Relaxed structures from a DFT study of interstitial He at the I2 stacking fault on (0001) in ZnO (P63mc)

They can include metastable forms and reference structures, such as a clean host or a free molecule. Learned potentials proposed many of the starting structures, and made any amorphous part.

A guest at one site (HeO120Zn120), relaxed in r2SCAN:
241
Lattice="9.7068 -5.6042 0 0 11.2085 0 -1.6178 -0.934 26.0828" pbc="T T T"
O 4.855 -2.802 1.966
O 8.091 -2.802 1.965
O 0.001 0 1.966
O 3.237 0 1.965
O 6.473 0 1.965
O 1.619 2.803 1.965
O 4.855 2.803 1.964
O 8.09 2.803 1.965
O 0.001 5.604 1.966
O 3.237 5.605 1.965
O 6.473 5.605 1.965
O 1.619 8.407 1.965
Zn 6.473 -3.736 2.593
Zn 1.619 -0.934 2.594
Zn 4.855 -0.933 2.594
Zn 8.09 -0.934 2.595
Zn 0.002 1.868 2.594
Zn 3.237 1.869 2.593
Zn 6.473 1.868 2.593
Zn 1.62 4.671 2.594
Zn 4.855 4.671 2.593
Zn 8.09 4.67 2.594
Zn 0.001 7.473 2.593
Zn 3.237 7.473 2.595
O 6.473 -3.736 4.569
O 1.619 -0.933 4.57
O 4.855 -0.933 4.57
O 8.091 -0.934 4.571
O 0.002 1.868 4.57
O 3.237 1.869 4.569
O 6.473 1.868 4.57
O 1.62 4.671 4.57
O 4.855 4.671 4.57
O 8.09 4.67 4.57
O 0.002 7.473 4.569
O 3.237 7.473 4.571
Zn 4.856 -2.801 5.198
Zn 8.09 -2.802 5.199
Zn 0.001 0 5.199
Zn 3.237 0.001 5.198
Zn 6.473 0 5.199
Zn 1.62 2.803 5.198
Zn 4.855 2.803 5.198
Zn 8.091 2.802 5.198
Zn 0.002 5.605 5.198
Zn 3.237 5.605 5.199
Zn 6.472 5.605 5.198
Zn 1.619 8.407 5.199
O 4.857 -2.801 7.174
O 8.09 -2.804 7.174
O -0.001 -0.001 7.176
O 3.237 0 7.173
O 6.475 -0.001 7.176
O 1.619 2.803 7.173
O 4.855 2.803 7.173
O 8.091 2.8 7.174
O 0.003 5.606 7.174
O 3.237 5.607 7.176
O 6.471 5.606 7.174
O 1.617 8.408 7.174
Zn 6.472 -3.736 7.808
Zn 1.62 -0.933 7.803
Zn 4.854 -0.933 7.803
Zn 8.094 -0.936 7.8
Zn 0.002 1.869 7.803
Zn 3.237 1.869 7.805
Zn 6.472 1.869 7.803
Zn 1.62 4.67 7.803
Zn 4.854 4.67 7.803
Zn 8.087 4.668 7.8
Zn 0.001 7.473 7.808
Zn 3.237 7.477 7.8
O 6.472 -3.736 9.785
O 1.616 -0.931 9.778
O 4.857 -0.931 9.778
O 8.101 -0.94 9.777
O 0.002 1.865 9.778
O 3.237 1.868 9.778
O 6.472 1.865 9.779
O 1.622 4.672 9.778
O 4.851 4.672 9.778
O 8.079 4.664 9.777
O 0.001 7.473 9.785
O 3.237 7.486 9.777
Zn 4.856 -2.796 10.414
Zn 8.094 -2.806 10.414
Zn -0.01 -0.006 10.393
Zn 3.237 0.001 10.415
Zn 6.483 -0.006 10.393
Zn 1.62 2.802 10.415
Zn 4.854 2.802 10.415
Zn 8.086 2.799 10.414
Zn 0.007 5.603 10.414
Zn 3.237 5.617 10.393
Zn 6.467 5.603 10.414
Zn 1.617 8.412 10.414
O 4.858 -2.791 12.396
O 8.097 -2.81 12.396
O -0.041 -0.024 12.378
O 3.236 -0.004 12.389
O 6.514 -0.024 12.378
O 1.615 2.805 12.389
O 4.858 2.805 12.389
O 8.082 2.794 12.396
O 0.012 5.602 12.396
O 6.461 5.602 12.396
O 3.236 5.653 12.378
O 1.615 8.417 12.396
Zn 8.07 -4.672 13.035
Zn 3.236 -1.859 13.031
Zn 6.484 -1.884 13.035
Zn 1.548 0.893 12.999
Zn 4.925 0.893 12.999
Zn 8.11 0.932 13.035
Zn 0.008 3.732 13.031
Zn 6.465 3.732 13.031
Zn 3.236 3.818 12.999
Zn 1.611 6.557 13.035
Zn 4.862 6.557 13.035
Zn -0.011 9.324 13.035
He 3.236 1.868 13.692
O 8.088 -4.67 15.015
O 3.236 -1.869 15.015
O 6.473 -1.869 15.015
O 1.615 0.932 15.017
O 4.858 0.932 15.018
O 8.091 0.934 15.015
O 0 3.737 15.015
O 3.236 3.741 15.018
O 6.473 3.737 15.015
O 1.618 6.54 15.015
O 4.855 6.54 15.015
O -0.001 9.339 15.015
Zn 6.472 -3.736 15.649
Zn 1.618 -0.93 15.645
Zn 4.855 -0.93 15.645
Zn 8.091 -0.935 15.646
Zn 0.004 1.866 15.645
Zn 6.468 1.866 15.645
Zn 1.622 4.669 15.645
Zn 4.85 4.669 15.645
Zn 8.088 4.67 15.646
Zn 0.001 7.472 15.649
Zn 3.236 7.474 15.646
Zn 3.236 1.868 15.744
O 6.472 -3.736 17.625
O 1.619 -0.934 17.625
O 4.854 -0.935 17.625
O 8.089 -0.934 17.624
O 0 1.869 17.625
O 6.472 1.869 17.625
O 1.618 4.67 17.625
O 4.855 4.67 17.625
O 8.09 4.671 17.624
O 0.001 7.472 17.625
O 3.236 7.472 17.624
O 3.236 1.868 17.683
Zn 8.089 -4.67 18.253
Zn 3.236 -1.869 18.254
Zn 6.472 -1.868 18.253
Zn 1.603 0.925 18.272
Zn 4.87 0.925 18.272
Zn 8.09 0.934 18.253
Zn 0 3.737 18.254
Zn 6.473 3.737 18.254
Zn 3.236 3.754 18.272
Zn 1.618 6.539 18.253
Zn 4.854 6.539 18.253
Zn 0 9.34 18.253
O 8.09 -4.67 20.23
O 3.237 -1.868 20.231
O 6.472 -1.868 20.23
O 1.616 0.932 20.244
O 4.858 0.932 20.244
O 8.09 0.934 20.23
O 0.001 3.737 20.231
O 3.237 3.74 20.244
O 6.473 3.737 20.231
O 1.619 6.539 20.23
O 4.855 6.539 20.23
O 0.001 9.34 20.23
Zn 6.472 -3.736 20.86
Zn 1.619 -0.938 20.865
Zn 4.854 -0.938 20.865
Zn 8.089 -0.933 20.86
Zn -0.003 1.87 20.865
Zn 3.237 1.868 20.862
Zn 6.476 1.87 20.865
Zn 1.615 4.673 20.865
Zn 4.858 4.673 20.865
Zn 8.091 4.671 20.86
Zn 0.001 7.473 20.86
Zn 3.237 7.472 20.86
O 6.472 -3.736 22.836
O 1.619 -0.935 22.84
O 4.855 -0.935 22.84
O 8.09 -0.934 22.836
O 0 1.869 22.84
O 3.237 1.868 22.839
O 6.474 1.869 22.84
O 1.618 4.671 22.84
O 4.856 4.671 22.84
O 8.09 4.671 22.836
O 0.001 7.473 22.836
O 3.237 7.472 22.836
Zn 8.089 -4.671 23.467
Zn 3.237 -1.869 23.468
Zn 6.473 -1.868 23.467
Zn 1.619 0.934 23.466
Zn 4.855 0.934 23.466
Zn 8.091 0.934 23.467
Zn 0 3.737 23.468
Zn 3.237 3.737 23.466
Zn 6.473 3.737 23.468
Zn 1.619 6.54 23.467
Zn 4.855 6.54 23.467
Zn 0 9.34 23.467
O 8.09 -4.67 25.443
O 3.237 -1.868 25.444
O 6.473 -1.868 25.443
O 1.619 0.934 25.443
O 4.855 0.934 25.443
O 8.091 0.934 25.443
O 0.001 3.737 25.444
O 3.237 3.737 25.443
O 6.473 3.737 25.444
O 1.619 6.539 25.443
O 4.855 6.539 25.443
O 0.001 9.341 25.443
Zn 3.237 -3.736 26.073
Zn 6.473 -3.736 26.072
Zn -1.616 -0.934 26.073
Zn 1.619 -0.934 26.072
Zn 4.855 -0.934 26.072
Zn 0.001 1.868 26.071
Zn 3.237 1.868 26.071
Zn 6.473 1.868 26.071
Zn -1.617 4.671 26.073
Zn 1.619 4.671 26.072
Zn 4.855 4.671 26.071
Zn 0.001 7.473 26.072

A guest at one site (HeO120Zn120), relaxed in r2SCAN:
241
Lattice="9.7068 -5.6042 0 0 11.2085 0 -1.6178 -0.934 26.0828" pbc="T T T"
O 4.854 -2.803 1.963
O 8.089 -2.801 1.963
O 0 0 1.962
O 3.237 0 1.964
O 6.473 0 1.962
O 1.618 2.803 1.964
O 4.855 2.803 1.964
O 8.091 2.803 1.963
O 0 5.605 1.964
O 3.237 5.606 1.962
O 6.473 5.605 1.963
O 1.619 8.405 1.963
Zn 6.472 -3.736 2.594
Zn 1.617 -0.935 2.59
Zn 4.856 -0.935 2.59
Zn 8.09 -0.934 2.594
Zn -0.001 1.868 2.589
Zn 3.237 1.869 2.59
Zn 6.474 1.868 2.59
Zn 1.619 4.672 2.59
Zn 4.855 4.672 2.59
Zn 8.09 4.671 2.594
Zn 0.001 7.473 2.594
Zn 3.236 7.473 2.594
O 6.472 -3.736 4.57
O 1.615 -0.936 4.565
O 4.858 -0.936 4.566
O 8.091 -0.934 4.57
O -0.002 1.866 4.565
O 3.237 1.869 4.567
O 6.476 1.866 4.565
O 1.619 4.675 4.566
O 4.854 4.675 4.565
O 8.089 4.67 4.57
O 0.001 7.473 4.57
O 3.237 7.474 4.57
Zn 4.855 -2.802 5.2
Zn 8.09 -2.802 5.199
Zn 0 0 5.199
Zn 3.237 -0.005 5.185
Zn 6.473 0 5.199
Zn 1.614 2.805 5.186
Zn 4.859 2.805 5.186
Zn 8.091 2.802 5.2
Zn 0.001 5.605 5.2
Zn 3.237 5.605 5.199
Zn 6.472 5.605 5.2
Zn 1.619 8.407 5.2
O 4.855 -2.803 7.176
O 8.089 -2.802 7.176
O 0.001 0 7.176
O 3.236 -0.012 7.159
O 6.472 0 7.176
O 1.608 2.808 7.159
O 4.864 2.808 7.159
O 8.091 2.803 7.176
O 0 5.605 7.176
O 3.237 5.604 7.176
O 6.473 5.605 7.176
O 1.618 8.405 7.176
Zn 6.472 -3.736 7.806
Zn 1.619 -0.934 7.803
Zn 4.854 -0.934 7.802
Zn 8.09 -0.934 7.806
Zn 0.001 1.869 7.803
Zn 3.236 1.868 7.756
Zn 6.472 1.869 7.803
Zn 1.618 4.67 7.802
Zn 4.855 4.67 7.803
Zn 8.09 4.67 7.806
Zn 0.001 7.472 7.806
Zn 3.236 7.473 7.806
O 3.237 1.868 9.704
O 6.472 -3.736 9.782
O 1.615 -0.937 9.782
O 4.858 -0.938 9.782
O 8.091 -0.935 9.783
O -0.004 1.866 9.782
O 6.477 1.867 9.782
O 1.618 4.675 9.782
O 4.855 4.675 9.782
O 8.089 4.67 9.783
O 0.001 7.472 9.782
O 3.237 7.473 9.783
Zn 4.855 -2.806 10.419
Zn 8.086 -2.801 10.419
Zn -0.001 -0.002 10.415
Zn 3.237 -0.017 10.404
Zn 6.474 -0.001 10.415
Zn 1.604 2.81 10.404
Zn 4.869 2.811 10.403
Zn 8.094 2.803 10.419
Zn -0.002 5.607 10.419
Zn 3.236 5.607 10.415
Zn 6.475 5.607 10.419
Zn 1.618 8.403 10.419
He 3.237 1.868 11.753
O 4.858 -2.821 12.398
O 8.073 -2.796 12.399
O 3.237 -0.071 12.427
O 0.001 0 12.398
O 6.473 0 12.397
O 1.558 2.837 12.427
O 4.915 2.837 12.427
O 8.108 2.808 12.399
O -0.013 5.617 12.398
O 3.237 5.605 12.397
O 6.487 5.616 12.399
O 1.616 8.388 12.398
Zn 8.097 -4.658 13.035
Zn 6.458 -1.868 13.035
Zn 8.083 0.946 13.034
Zn 6.51 3.758 13.05
Zn 1.612 6.526 13.034
Zn 4.862 6.526 13.035
Zn 0.016 9.34 13.035
Zn 3.237 -1.912 13.05
Zn 1.604 0.925 13.051
Zn 4.87 0.925 13.052
Zn -0.036 3.758 13.05
Zn 3.237 3.754 13.051
O 8.094 -4.666 15.017
O 3.237 -1.883 15.034
O 6.466 -1.867 15.017
O 1.619 0.934 15.026
O 4.854 0.934 15.026
O 8.086 0.939 15.017
O -0.012 3.744 15.033
O 3.237 3.736 15.026
O 6.486 3.744 15.033
O 1.617 6.532 15.017
O 4.856 6.532 15.017
O 0.007 9.342 15.017
Zn 6.472 -3.736 15.646
Zn 0.001 7.472 15.646
Zn 1.625 -0.938 15.653
Zn 4.849 -0.938 15.653
Zn 8.078 -0.927 15.655
Zn 0.001 1.875 15.653
Zn 3.237 1.868 15.655
Zn 6.473 1.875 15.653
Zn 1.613 4.667 15.653
Zn 4.861 4.667 15.653
Zn 8.103 4.678 15.655
Zn 3.237 7.457 15.655
O 6.472 -3.736 17.624
O 1.62 -0.934 17.629
O 4.853 -0.934 17.629
O 8.086 -0.932 17.631
O 0.002 1.869 17.629
O 3.237 1.868 17.629
O 6.472 1.869 17.629
O 1.618 4.669 17.629
O 4.855 4.669 17.629
O 8.094 4.673 17.631
O 0.001 7.472 17.623
O 3.237 7.468 17.631
Zn 8.09 -4.668 18.258
Zn 3.237 -1.871 18.256
Zn 6.47 -1.869 18.257
Zn 1.618 0.934 18.258
Zn 4.855 0.934 18.258
Zn 8.09 0.937 18.257
Zn -0.001 3.738 18.256
Zn 3.237 3.737 18.257
Zn 6.475 3.738 18.256
Zn 1.617 6.537 18.258
Zn 4.857 6.537 18.257
Zn 0.003 9.339 18.257
O 8.09 -4.669 20.233
O 3.237 -1.868 20.232
O 6.472 -1.868 20.233
O 1.619 0.934 20.234
O 4.855 0.934 20.233
O 8.091 0.935 20.233
O 0.001 3.737 20.232
O 3.237 3.736 20.233
O 6.473 3.737 20.232
O 1.618 6.538 20.233
O 4.856 6.538 20.233
O 0.002 9.34 20.233
Zn 6.473 -3.736 20.863
Zn 1.62 -0.934 20.862
Zn 4.854 -0.934 20.861
Zn 8.09 -0.933 20.861
Zn 0.001 1.869 20.862
Zn 3.237 1.868 20.862
Zn 6.472 1.869 20.861
Zn 1.619 4.67 20.861
Zn 4.855 4.67 20.861
Zn 8.091 4.671 20.861
Zn 0.001 7.473 20.863
Zn 3.237 7.472 20.861
O 6.472 -3.736 22.838
O 1.619 -0.934 22.838
O 4.854 -0.934 22.837
O 8.09 -0.934 22.837
O 0.001 1.869 22.838
O 3.237 1.868 22.838
O 6.472 1.868 22.837
O 1.619 4.67 22.837
O 4.854 4.67 22.837
O 8.09 4.671 22.837
O 0.001 7.473 22.838
O 3.237 7.473 22.837
Zn 8.09 -4.67 23.466
Zn 3.237 -1.868 23.466
Zn 6.472 -1.868 23.466
Zn 1.619 0.934 23.466
Zn 4.855 0.934 23.466
Zn 8.09 0.934 23.466
Zn 0.001 3.737 23.466
Zn 3.237 3.737 23.466
Zn 6.472 3.737 23.465
Zn 1.619 6.539 23.465
Zn 4.854 6.538 23.466
Zn 0.001 9.341 23.466
O 8.09 -4.67 25.442
O 3.237 -1.868 25.442
O 6.473 -1.868 25.441
O 1.619 0.934 25.443
O 4.855 0.935 25.442
O 8.09 0.934 25.441
O 0.001 3.737 25.442
O 3.237 3.737 25.442
O 6.472 3.736 25.441
O 1.619 6.539 25.441
O 4.854 6.539 25.441
O 0.001 9.341 25.442
Zn 3.237 -3.736 26.07
Zn 6.472 -3.735 26.07
Zn -1.617 -0.934 26.069
Zn 1.619 -0.934 26.071
Zn 4.855 -0.934 26.069
Zn 0.001 1.869 26.07
Zn 3.237 1.869 26.07
Zn 6.473 1.869 26.07
Zn -1.617 4.671 26.071
Zn 1.619 4.671 26.07
Zn 4.855 4.671 26.07
Zn 0.001 7.472 26.07

A guest at one site (HeO120Zn120), relaxed in r2SCAN:
241
Lattice="9.7068 -5.6042 0 0 11.2085 0 -1.6178 -0.934 26.0828" pbc="T T T"
O 4.854 -2.801 1.968
O 8.09 -2.801 1.968
O 0.001 0.001 1.966
O 3.236 0.001 1.967
O 6.472 0.001 1.968
O 1.619 2.803 1.967
O 4.854 2.803 1.968
O 8.09 2.803 1.968
O 0.001 5.605 1.968
O 3.236 5.605 1.968
O 6.472 5.605 1.968
O 1.618 8.407 1.968
Zn 6.472 -3.735 2.597
Zn 1.619 -0.933 2.596
Zn 4.854 -0.933 2.597
Zn 8.09 -0.933 2.596
Zn 0.001 1.869 2.596
Zn 3.236 1.869 2.597
Zn 6.472 1.869 2.596
Zn 1.618 4.671 2.596
Zn 4.854 4.671 2.596
Zn 8.09 4.671 2.596
Zn 0.001 7.473 2.597
Zn 3.236 7.473 2.597
O 6.472 -3.735 4.573
O 1.619 -0.933 4.572
O 4.855 -0.933 4.573
O 8.09 -0.933 4.573
O 0.001 1.869 4.572
O 3.237 1.869 4.573
O 6.472 1.869 4.573
O 1.619 4.671 4.573
O 4.854 4.671 4.573
O 8.09 4.671 4.572
O 0.001 7.473 4.573
O 3.237 7.473 4.573
Zn 4.854 -2.801 5.203
Zn 8.09 -2.801 5.201
Zn 0.001 0.001 5.201
Zn 3.237 0.001 5.202
Zn 6.472 0.001 5.202
Zn 1.619 2.803 5.202
Zn 4.855 2.803 5.203
Zn 8.09 2.803 5.201
Zn 0.001 5.605 5.203
Zn 3.237 5.605 5.202
Zn 6.472 5.605 5.201
Zn 1.619 8.407 5.201
O 4.854 -2.801 7.179
O 8.09 -2.801 7.178
O 0.001 0.001 7.177
O 3.237 0 7.178
O 6.472 0.001 7.179
O 1.618 2.803 7.178
O 4.854 2.803 7.179
O 8.089 2.803 7.178
O 0.001 5.605 7.179
O 3.236 5.605 7.179
O 6.472 5.604 7.178
O 1.619 8.407 7.178
Zn 6.473 -3.736 7.805
Zn 1.618 -0.933 7.807
Zn 4.854 -0.933 7.809
Zn 8.09 -0.933 7.809
Zn 0.001 1.869 7.807
Zn 3.236 1.868 7.806
Zn 6.472 1.869 7.809
Zn 1.619 4.671 7.809
Zn 4.854 4.671 7.809
Zn 8.09 4.671 7.807
Zn 0.001 7.474 7.805
Zn 3.236 7.473 7.809
O 6.474 -3.736 9.781
O 1.618 -0.933 9.783
O 4.854 -0.933 9.785
O 8.09 -0.933 9.785
O 0.001 1.868 9.783
O 3.235 1.868 9.781
O 6.472 1.869 9.785
O 1.619 4.671 9.785
O 4.854 4.671 9.785
O 8.09 4.671 9.783
O 0.001 7.475 9.781
O 3.236 7.473 9.785
Zn 4.857 -2.803 10.411
Zn 8.09 -2.803 10.415
Zn 0.001 0.001 10.417
Zn 3.235 0.001 10.415
Zn 6.472 0.001 10.418
Zn 1.618 2.801 10.415
Zn 4.852 2.801 10.411
Zn 8.091 2.804 10.415
Zn 0.001 5.608 10.411
Zn 3.237 5.605 10.418
Zn 6.474 5.605 10.415
Zn 1.618 8.408 10.415
O 4.864 -2.807 12.392
O 8.093 -2.803 12.396
O 0.001 0.001 12.396
O 3.233 -0.001 12.396
O 6.472 0.001 12.4
O 1.615 2.801 12.396
O 4.844 2.797 12.392
O 8.089 2.806 12.396
O 0 5.616 12.392
O 3.236 5.605 12.4
O 6.474 5.603 12.396
O 1.619 8.41 12.396
Zn 8.092 -4.671 13.037
Zn 3.246 -1.873 13.011
Zn 6.477 -1.869 13.03
Zn 1.616 0.933 13.038
Zn 4.85 0.931 13.03
Zn 8.088 0.94 13.03
Zn 0 3.748 13.011
Zn 3.231 3.736 13.03
Zn 6.462 3.731 13.011
Zn 1.62 6.544 13.03
Zn 4.857 6.535 13.03
Zn 0 9.343 13.037
O 8.094 -4.673 15.016
O 3.274 -1.889 14.994
O 6.484 -1.871 15.012
O 1.613 0.932 15.017
O 4.845 0.925 15.012
O 8.086 0.947 15.012
O 3.224 3.734 15.012
O 6.434 3.715 14.994
O 0 3.78 14.994
O 4.862 6.53 15.012
O 1.622 6.551 15.012
O 0 9.347 15.016
Zn 6.479 -3.74 15.643
Zn 1.681 -0.97 15.618
Zn 4.872 -0.938 15.65
Zn 8.084 -0.915 15.65
Zn 0 1.942 15.618
Zn 3.228 1.864 15.643
Zn 6.458 1.855 15.65
Zn 8.026 4.634 15.618
Zn 1.623 4.689 15.65
Zn 4.836 4.666 15.65
Zn 0 7.482 15.643
Zn 3.249 7.459 15.65
He 0 0.001 16.527
O 6.472 -3.736 17.622
O 1.653 -0.954 17.63
O 4.864 -0.938 17.623
O 8.088 -0.922 17.623
O 0 1.91 17.63
O 3.234 1.868 17.622
O 6.462 1.862 17.623
O 1.619 4.682 17.623
O 4.843 4.666 17.623
O 8.053 4.65 17.629
O 0 7.474 17.622
O 3.245 7.466 17.623
Zn 8.089 -4.67 18.251
Zn 3.254 -1.878 18.267
Zn 6.481 -1.87 18.256
Zn 1.618 0.935 18.251
Zn 4.847 0.928 18.256
Zn 8.086 0.944 18.256
Zn 3.226 3.734 18.256
Zn 6.453 3.726 18.267
Zn 0 3.758 18.267
Zn 1.621 6.548 18.256
Zn 4.86 6.532 18.256
Zn 0 9.341 18.251
O 8.091 -4.67 20.227
O 3.243 -1.871 20.243
O 6.475 -1.868 20.233
O 1.616 0.934 20.227
O 4.851 0.932 20.233
O 8.088 0.938 20.233
O 0 3.745 20.243
O 3.232 3.736 20.233
O 6.464 3.733 20.243
O 1.619 6.543 20.233
O 4.856 6.536 20.233
O 0 9.343 20.227
Zn 6.474 -3.737 20.861
Zn 1.621 -0.935 20.857
Zn 4.859 -0.934 20.866
Zn 8.088 -0.928 20.867
Zn 0 1.872 20.857
Zn 3.234 1.867 20.861
Zn 6.468 1.865 20.866
Zn 1.62 4.676 20.866
Zn 4.849 4.67 20.866
Zn 8.087 4.669 20.857
Zn 0 7.476 20.861
Zn 3.239 7.469 20.866
O 6.472 -3.736 22.838
O 1.618 -0.933 22.835
O 4.855 -0.933 22.842
O 8.089 -0.932 22.842
O 0 1.869 22.835
O 3.235 1.868 22.838
O 6.471 1.868 22.842
O 1.619 4.672 22.842
O 4.852 4.671 22.842
O 8.089 4.671 22.835
O 0 7.474 22.838
O 3.237 7.472 22.842
Zn 8.09 -4.67 23.466
Zn 3.235 -1.867 23.467
Zn 6.472 -1.869 23.47
Zn 1.617 0.934 23.466
Zn 4.852 0.935 23.47
Zn 8.09 0.936 23.47
Zn 0 3.736 23.467
Zn 3.235 3.736 23.47
Zn 6.472 3.737 23.467
Zn 1.617 6.54 23.47
Zn 4.855 6.539 23.47
Zn 0 9.343 23.466
O 8.09 -4.67 25.443
O 3.236 -1.867 25.444
O 6.472 -1.868 25.446
O 1.618 0.935 25.443
O 4.853 0.935 25.446
O 8.09 0.935 25.446
O 0 3.737 25.444
O 3.236 3.736 25.446
O 6.472 3.737 25.444
O 1.618 6.54 25.446
O 4.854 6.539 25.446
O 0.001 9.342 25.443
Zn 3.236 -3.735 26.074
Zn 6.473 -3.736 26.074
Zn -1.617 -0.933 26.073
Zn 1.618 -0.933 26.073
Zn 4.854 -0.934 26.074
Zn 0.001 1.869 26.073
Zn 3.235 1.868 26.074
Zn 6.471 1.869 26.074
Zn -1.617 4.671 26.074
Zn 1.618 4.671 26.074
Zn 4.854 4.671 26.074
Zn 0.001 7.474 26.074
